Relaxed structures: Pbcm PbO(100) on Fd-3m Si(110)

4 cells of PbO(100) on 5 of Si(110), with [010] along [001]; the film is strained by +1.6% and −1.3% in the plane and +0.3% along its normal. The learned potential PET-MAD placed the film on the substrate, for up to three pairs of terminations. DFT then relaxed up to 6 Å on each side of the interface, with the rest of the substrate held and the rest of the film rigid, and the same atoms of each slab alone.

The interface (10 H, 64 O, 64 Pb and 120 Si atoms), relaxed in r2SCAN+rVV10:
258
Lattice="0 5.431 0 -19.2015 0 0 0 0 60.48" pbc="T T F"
H -19.193 2.223 7.316
H -15.353 2.223 7.316
H -11.513 2.223 7.316
H -7.673 2.223 7.316
H -3.832 2.223 7.316
H -17.27 4.58 7.316
H -13.43 4.58 7.316
H -9.589 4.58 7.316
H -5.749 4.58 7.316
H -1.909 4.58 7.316
Si -17.274 0.02 8.532
Si -13.434 0.02 8.532
Si -9.593 0.02 8.532
Si -5.753 0.02 8.532
Si -1.913 0.02 8.532
Si -19.193 1.355 8.533
Si -15.353 1.355 8.533
Si -11.513 1.355 8.533
Si -7.672 1.355 8.533
Si -3.832 1.355 8.533
Si -19.196 2.723 10.432
Si -15.355 2.723 10.432
Si -11.515 2.723 10.432
Si -7.675 2.723 10.432
Si -3.834 2.723 10.432
Si -17.275 4.077 10.431
Si -13.434 4.077 10.431
Si -9.594 4.077 10.431
Si -5.754 4.077 10.431
Si -1.913 4.077 10.431
Si -17.279 0.004 12.346
Si -13.439 0.004 12.346
Si -9.598 0.004 12.346
Si -5.758 0.004 12.346
Si -1.918 0.004 12.346
Si -19.198 1.359 12.345
Si -15.357 1.359 12.345
Si -11.517 1.359 12.345
Si -7.677 1.359 12.345
Si -3.836 1.359 12.345
Si -15.361 2.716 14.259
Si -11.521 2.716 14.259
Si -7.681 2.716 14.259
Si -3.84 2.716 14.259
Si 0 2.716 14.259
Si -17.281 4.073 14.259
Si -13.441 4.073 14.259
Si -9.601 4.073 14.259
Si -5.76 4.073 14.259
Si -1.92 4.073 14.259
Si -17.281 0 16.179
Si -13.441 0 16.179
Si -9.601 0 16.179
Si -5.76 0 16.179
Si -1.92 0 16.179
Si -15.361 1.358 16.179
Si -11.521 1.358 16.179
Si -7.681 1.358 16.179
Si -3.84 1.358 16.179
Si 0 1.358 16.179
Si -15.361 2.716 18.1
Si -11.521 2.716 18.1
Si -7.681 2.716 18.1
Si -3.84 2.716 18.1
Si 0 2.716 18.1
Si -17.281 4.073 18.1
Si -13.441 4.073 18.1
Si -9.601 4.073 18.1
Si -5.76 4.073 18.1
Si -1.92 4.073 18.1
Si -17.281 0 20.02
Si -13.441 0 20.02
Si -9.601 0 20.02
Si -5.76 0 20.02
Si -1.92 0 20.02
Si -15.361 1.358 20.02
Si -11.521 1.358 20.02
Si -7.681 1.358 20.02
Si -3.84 1.358 20.02
Si 0 1.358 20.02
Si -15.361 2.716 21.94
Si -11.521 2.716 21.94
Si -7.681 2.716 21.94
Si -3.84 2.716 21.94
Si 0 2.716 21.94
Si -17.281 4.073 21.94
Si -13.441 4.073 21.94
Si -9.601 4.073 21.94
Si -5.76 4.073 21.94
Si -1.92 4.073 21.94
Si -17.281 0 23.86
Si -13.441 0 23.86
Si -9.601 0 23.86
Si -5.76 0 23.86
Si -1.92 0 23.86
Si -15.361 1.358 23.86
Si -11.521 1.358 23.86
Si -7.681 1.358 23.86
Si -3.84 1.358 23.86
Si 0 1.358 23.86
Si -15.364 2.721 25.794
Si -11.525 2.722 25.802
Si -7.676 2.722 25.782
Si -3.839 2.695 25.794
Si -0.011 2.709 25.787
Si -17.292 4.072 25.786
Si -13.444 4.081 25.804
Si -9.601 4.078 25.794
Si -5.751 4.064 25.767
Si -1.928 4.061 25.763
Si -5.752 0.034 27.675
Si -1.927 0.016 27.677
Si -17.308 0.071 27.683
Si -13.45 0.054 27.727
Si -9.582 0.084 27.69
Si -15.375 1.383 27.733
Si -11.525 1.377 27.75
Si -7.651 1.399 27.717
Si -3.834 1.374 27.742
Si -0.035 1.392 27.732
Si -17.335 3.719 29.123
Si -5.742 3.675 29.117
Si -1.929 3.662 29.131
Si -9.503 3.831 29.247
Si -13.507 3.933 29.438
Si -11.51 2.776 29.617
Si -15.397 2.63 29.709
Si -3.844 2.528 29.813
Si -0.011 2.537 29.801
Si -7.657 2.553 29.766
Pb -11.284 1.905 32.594
Pb -18.582 4.537 32.623
Pb -13.746 4.474 32.564
Pb -8.873 4.508 32.581
Pb -16.223 1.844 32.66
Pb -6.436 1.867 32.682
Pb -1.78 1.893 32.681
Pb -4.131 4.556 32.657
O -13.594 2.313 33.095
O -15.973 4.059 33.134
O -11.249 4.099 33.092
O -8.866 2.336 33.156
O -6.48 4.089 33.175
O -1.648 4.115 33.181
O -18.44 2.384 33.255
O -4.055 2.403 33.317
O -13.617 5.053 34.692
O -8.835 5.058 34.746
O -11.225 1.361 34.756
O -18.418 5.077 34.791
O -4.046 5.087 34.833
O -16 1.365 34.86
O -6.461 1.379 34.903
O -1.633 1.385 34.887
Pb -13.717 1.805 35.279
Pb -8.92 1.807 35.324
Pb -16.133 4.608 35.313
Pb -11.319 4.611 35.266
Pb -18.553 1.806 35.402
Pb -6.551 4.615 35.358
Pb -1.75 4.629 35.363
Pb -4.145 1.812 35.452
Pb -16.149 1.941 38.537
Pb -11.349 1.941 38.537
Pb -6.548 1.941 38.537
Pb -1.748 1.941 38.537
Pb -18.549 4.546 38.538
Pb -13.749 4.546 38.538
Pb -8.948 4.546 38.538
Pb -4.148 4.546 38.538
O -18.548 2.357 39.094
O -13.747 2.357 39.094
O -8.947 2.357 39.094
O -4.146 2.357 39.094
O -16.147 4.129 39.094
O -11.347 4.129 39.094
O -6.547 4.129 39.094
O -1.746 4.129 39.094
O -16.148 1.414 40.705
O -11.347 1.414 40.705
O -6.547 1.414 40.705
O -1.747 1.414 40.705
O -18.548 5.072 40.705
O -13.748 5.072 40.705
O -8.947 5.072 40.705
O -4.147 5.072 40.705
Pb -18.55 1.83 41.261
Pb -13.749 1.83 41.261
Pb -8.949 1.83 41.261
Pb -4.149 1.83 41.261
Pb -16.15 4.657 41.262
Pb -11.349 4.657 41.262
Pb -6.549 4.657 41.262
Pb -1.748 4.657 41.262
Pb -16.149 1.941 44.471
Pb -11.349 1.941 44.471
Pb -6.548 1.941 44.471
Pb -1.748 1.941 44.471
Pb -18.549 4.546 44.471
Pb -13.749 4.546 44.471
Pb -8.948 4.546 44.471
Pb -4.148 4.546 44.471
O -18.548 2.357 45.027
O -13.747 2.357 45.027
O -8.947 2.357 45.027
O -4.146 2.357 45.027
O -16.147 4.129 45.028
O -11.347 4.129 45.028
O -6.547 4.129 45.028
O -1.746 4.129 45.028
O -16.148 1.414 46.639
O -11.347 1.414 46.639
O -6.547 1.414 46.639
O -1.747 1.414 46.639
O -18.548 5.072 46.639
O -13.748 5.072 46.639
O -8.947 5.072 46.639
O -4.147 5.072 46.639
Pb -18.55 1.83 47.195
Pb -13.749 1.83 47.195
Pb -8.949 1.83 47.195
Pb -4.149 1.83 47.195
Pb -16.15 4.657 47.196
Pb -11.349 4.657 47.196
Pb -6.549 4.657 47.196
Pb -1.748 4.657 47.196
Pb -16.135 1.935 50.412
Pb -11.335 1.935 50.412
Pb -6.535 1.935 50.412
Pb -1.734 1.935 50.412
Pb -18.535 4.535 50.409
Pb -13.735 4.535 50.409
Pb -8.934 4.535 50.409
Pb -4.134 4.535 50.409
O -18.545 2.349 50.961
O -13.745 2.349 50.961
O -8.944 2.349 50.961
O -4.144 2.349 50.961
O -16.143 4.122 50.96
O -11.342 4.122 50.96
O -6.542 4.122 50.96
O -1.742 4.122 50.96
O -16.141 1.409 52.574
O -11.341 1.409 52.574
O -6.54 1.409 52.574
O -1.74 1.409 52.574
O -18.54 5.062 52.573
O -13.739 5.062 52.573
O -8.939 5.062 52.573
O -4.138 5.062 52.573
Pb -18.541 1.819 53.122
Pb -13.741 1.819 53.122
Pb -8.941 1.819 53.122
Pb -4.14 1.819 53.122
Pb -16.141 4.649 53.121
Pb -11.341 4.649 53.121
Pb -6.54 4.649 53.121
Pb -1.74 4.649 53.121

The strained slab of Pbcm PbO(100) alone (64 O and 64 Pb atoms), relaxed in r2SCAN+rVV10:
128
Lattice="0 5.431 0 -19.2015 0 0 0 0 33.6" pbc="T T F"
Pb -16.147 1.973 6.543
Pb -11.347 1.973 6.544
Pb -6.546 1.974 6.545
Pb -1.746 1.973 6.544
Pb -18.547 4.57 6.543
Pb -13.748 4.57 6.543
Pb -8.947 4.57 6.545
Pb -4.146 4.569 6.545
O -18.419 2.392 7.112
O -13.619 2.392 7.112
O -8.819 2.391 7.113
O -4.018 2.391 7.113
O -16.02 4.152 7.111
O -11.22 4.152 7.111
O -6.419 4.153 7.112
O -1.618 4.152 7.113
O -16.023 1.435 8.69
O -11.223 1.434 8.691
O -6.423 1.434 8.692
O -1.622 1.435 8.692
O -18.423 5.109 8.69
O -13.622 5.109 8.689
O -8.822 5.109 8.691
O -4.022 5.109 8.691
Pb -18.546 1.855 9.261
Pb -13.746 1.855 9.261
Pb -8.946 1.856 9.263
Pb -4.145 1.855 9.263
Pb -16.146 4.689 9.26
Pb -11.346 4.688 9.26
Pb -6.545 4.688 9.262
Pb -1.745 4.688 9.262
Pb -16.12 1.988 12.482
Pb -11.32 1.988 12.482
Pb -6.52 1.988 12.482
Pb -1.719 1.988 12.482
Pb -18.52 4.593 12.482
Pb -13.72 4.593 12.482
Pb -8.919 4.593 12.482
Pb -4.119 4.593 12.482
O -18.519 2.404 13.038
O -13.718 2.404 13.038
O -8.918 2.404 13.038
O -4.118 2.404 13.038
O -16.118 4.177 13.039
O -11.318 4.177 13.039
O -6.518 4.177 13.039
O -1.717 4.177 13.039
O -16.119 1.462 14.65
O -11.318 1.462 14.65
O -6.518 1.462 14.65
O -1.718 1.462 14.65
O -18.519 5.12 14.65
O -13.719 5.12 14.65
O -8.919 5.12 14.65
O -4.118 5.12 14.65
Pb -18.521 1.878 15.206
Pb -13.72 1.878 15.206
Pb -8.92 1.878 15.206
Pb -4.12 1.878 15.206
Pb -16.121 4.704 15.206
Pb -11.32 4.704 15.206
Pb -6.52 4.704 15.206
Pb -1.72 4.704 15.206
Pb -16.12 1.988 18.416
Pb -11.32 1.988 18.416
Pb -6.52 1.988 18.416
Pb -1.719 1.988 18.416
Pb -18.52 4.593 18.416
Pb -13.72 4.593 18.416
Pb -8.919 4.593 18.416
Pb -4.119 4.593 18.416
O -18.519 2.404 18.972
O -13.718 2.404 18.972
O -8.918 2.404 18.972
O -4.118 2.404 18.972
O -16.118 4.177 18.973
O -11.318 4.177 18.973
O -6.518 4.177 18.973
O -1.717 4.177 18.973
O -16.119 1.462 20.584
O -11.318 1.462 20.584
O -6.518 1.462 20.584
O -1.718 1.462 20.584
O -18.519 5.12 20.584
O -13.719 5.12 20.584
O -8.919 5.12 20.584
O -4.118 5.12 20.584
Pb -18.521 1.878 21.14
Pb -13.72 1.878 21.14
Pb -8.92 1.878 21.14
Pb -4.12 1.878 21.14
Pb -16.121 4.704 21.14
Pb -11.32 4.704 21.14
Pb -6.52 4.704 21.14
Pb -1.72 4.704 21.14
Pb -16.106 1.983 24.357
Pb -11.306 1.983 24.357
Pb -6.506 1.983 24.357
Pb -1.705 1.983 24.357
Pb -18.506 4.583 24.354
Pb -13.706 4.583 24.354
Pb -8.905 4.583 24.354
Pb -4.105 4.583 24.354
O -18.516 2.397 24.906
O -13.716 2.397 24.906
O -8.915 2.397 24.906
O -4.115 2.397 24.906
O -16.114 4.17 24.905
O -11.313 4.17 24.905
O -6.513 4.17 24.905
O -1.713 4.17 24.905
O -16.112 1.456 26.518
O -11.312 1.456 26.518
O -6.511 1.456 26.518
O -1.711 1.456 26.518
O -18.511 5.11 26.517
O -13.71 5.11 26.517
O -8.91 5.11 26.517
O -4.109 5.11 26.517
Pb -18.512 1.866 27.066
Pb -13.712 1.866 27.066
Pb -8.912 1.866 27.066
Pb -4.111 1.866 27.066
Pb -16.112 4.697 27.065
Pb -11.312 4.697 27.065
Pb -6.511 4.697 27.065
Pb -1.711 4.697 27.065
